Relaxed surfaces of HfZrN2 (P4/mmm)

Miller indices refer to the conventional cell with roughly a = 3.2 Å, c = 4.5 Å. A slab's termination, or an adsorbate's site, needn't be the most stable one. Unless it was free, the lattice is the bulk crystal's, which may come from another functional.

A (110) slab (4 Hf, 8 N and 4 Zr atoms), relaxed in RPBE:
16
Lattice="4.5964 0 0 0 4.5964 0 0 0 21.8946" pbc="T T F"
N 0 2.298 7.426
N 2.298 0 7.48
Hf 0 0 7.63
Zr 2.298 2.298 7.61
N 0 0 9.756
Hf 2.298 0 9.845
Zr 0 2.298 9.834
N 2.298 2.298 9.752
Hf 0 0 12.049
N 2.298 0 12.139
N 0 2.298 12.142
Zr 2.298 2.298 12.061
Hf 2.298 0 14.264
Zr 0 2.298 14.285
N 0 0 14.414
N 2.298 2.298 14.469

A (110) slab with H added as an adsorbate (1 H, 8 Hf, 16 N and 8 Zr atoms), relaxed in RPBE with the first 16 atoms held:
33
Lattice="4.5964 4.5964 0 -4.5964 4.5964 0 0 0 21.8946" pbc="T T F"
N 0 2.298 6.176
N -2.298 4.596 6.23
N 2.298 4.596 6.23
N 0 6.895 6.176
Hf 0 0 6.38
Zr -2.298 2.298 6.36
Zr 2.298 2.298 6.36
Hf 0 4.596 6.38
N 0 0 8.506
N -2.298 2.298 8.502
N 2.298 2.298 8.502
N 0 4.596 8.506
Zr 0 2.298 8.584
Hf -2.298 4.596 8.595
Hf 2.298 4.596 8.595
Zr 0 6.895 8.584
Zr -2.298 2.328 10.809
Hf -4.563 4.596 10.805
Hf -0.033 4.596 10.806
Zr -2.298 6.865 10.809
N 0 2.298 10.904
N -2.298 4.596 10.891
N 2.298 4.596 10.905
N 0 6.894 10.904
Hf 2.299 4.596 13.006
Zr 0 2.297 13.055
N 0.011 4.596 13.122
N 4.584 4.596 13.12
Zr 0 6.895 13.055
N 2.298 2.317 13.168
N 2.298 6.876 13.168
Hf -2.3 4.596 13.257
H -2.302 4.596 15.167

A (110) slab with H added as an adsorbate (1 H, 8 Hf, 16 N and 8 Zr atoms), relaxed in RPBE with the first 16 atoms held:
33
Lattice="4.5964 4.5964 0 -4.5964 4.5964 0 0 0 21.8946" pbc="T T F"
N 0 2.298 6.176
N -2.298 4.596 6.23
N 2.298 4.596 6.23
N 0 6.895 6.176
Hf 0 0 6.38
Zr -2.298 2.298 6.36
Zr 2.298 2.298 6.36
Hf 0 4.596 6.38
N 0 0 8.506
N -2.298 2.298 8.502
N 2.298 2.298 8.502
N 0 4.596 8.506
Zr 0 2.298 8.584
Hf -2.298 4.596 8.595
Hf 2.298 4.596 8.595
Zr 0 6.895 8.584
Hf 0 0.034 10.803
Zr -2.269 2.298 10.805
Zr 2.269 2.298 10.805
Hf 0 4.563 10.803
N 0 2.298 10.905
N -2.298 4.596 10.896
N 2.298 4.596 10.896
N 0 6.895 10.915
Hf -2.298 4.596 13.027
Hf 2.298 4.596 13.027
Zr 0 6.895 13.028
N 0 4.601 13.121
N 0 9.189 13.121
N -2.287 6.895 13.167
N 2.287 6.895 13.167
Zr 0 2.298 13.295
H 0 2.298 15.234
